Relaxed crystal structures

NbO(PO4) (P212121), relaxed in r2SCAN+rVV10:
{"group": "P2_12_12_1", "cell": {"a": 11.235, "b": 5.268, "c": 6.629}, "sites": [["Nb", "4a", 0.062, 0.2637, 0.4158], ["P", "4a", 0.1549, 0.7763, 0.7187], ["O", "4a", 0.9851, 0.4625, 0.2192], ["O", "4a", 0.1131, 0.5749, 0.5697], ["O", "4a", 0.1428, 0.0419, 0.6311], ["O", "4a", 0.9171, 0.255, 0.5859], ["O", "4a", 0.2142, 0.2742, 0.2694]]}

AsPO5 (C2/c), relaxed in r2SCAN+rVV10:
{"group": "C2/c", "cell": {"a": 6.341, "b": 7.819, "c": 6.516, "beta": 114.4}, "sites": [["As", "4b", 0, 0.5, 0], ["P", "4e", 0, 0.1743, 0.25], ["O", "8f", 0.1903, 0.0609, 0.4162], ["O", "8f", 0.1032, 0.2882, 0.1218], ["O", "4e", 0, 0.5873, 0.25]]}

Zn5O2(PO4)2 (I-42d), relaxed in r2SCAN+rVV10:
{"group": "I-42d", "cell": {"a": 4.637, "c": 39.661}, "sites": [["Zn", "4a", 0, 0, 0], ["Zn", "8c", 0, 0, 0.0952], ["Zn", "8c", 0, 0, 0.5992], ["P", "8c", 0, 0, 0.2981], ["O", "16e", 0.2873, 0.1827, 0.0289], ["O", "16e", 0.6846, 0.2023, 0.0721], ["O", "8d", 0.2313, 0.25, 0.125]]}

Cd5O2(PO4)2 (P21/c), relaxed in r2SCAN+rVV10:
{"group": "P2_1/c", "cell": {"a": 6.662, "b": 5.795, "c": 11.058, "beta": 99.22}, "sites": [["Cd", "2d", 0.5, 0.5, 0], ["Cd", "4e", 0.3214, 0.116, 0.1792], ["Cd", "4e", -0.0186, 0.3292, 0.8975], ["P", "4e", 0.7591, 0.0722, 0.1318], ["O", "4e", 0.7688, 0.1054, -0.0043], ["O", "4e", 0.9783, 0.0311, 0.2024], ["O", "4e", 0.6632, 0.2876, 0.1835], ["O", "4e", 0.6283, 0.8602, 0.1527], ["O", "4e", 0.2218, 0.4008, 0.0532]]}

Na2Cd3(PO4)2F2 (P21/c), no spin, relaxed in r2SCAN+rVV10:
{"group": "P2_1/c", "cell": {"a": 8.638, "b": 4.889, "c": 11.401, "beta": 108.98}, "sites": [["Cd", "2d", 0.5, 0.5, 0], ["Na", "4e", 0.3071, 0.008, 0.1691], ["Cd", "4e", 0.0732, 0.4774, 0.8839], ["P", "4e", 0.7055, 0.0808, 0.1422], ["O", "4e", 0.7087, 0.2053, 0.017], ["O", "4e", 0.8596, 0.1993, 0.2423], ["O", "4e", 0.5521, 0.192, 0.1659], ["O", "4e", 0.7092, 0.7655, 0.1407], ["F", "4e", 0.1067, 0.2746, 0.0612]]}
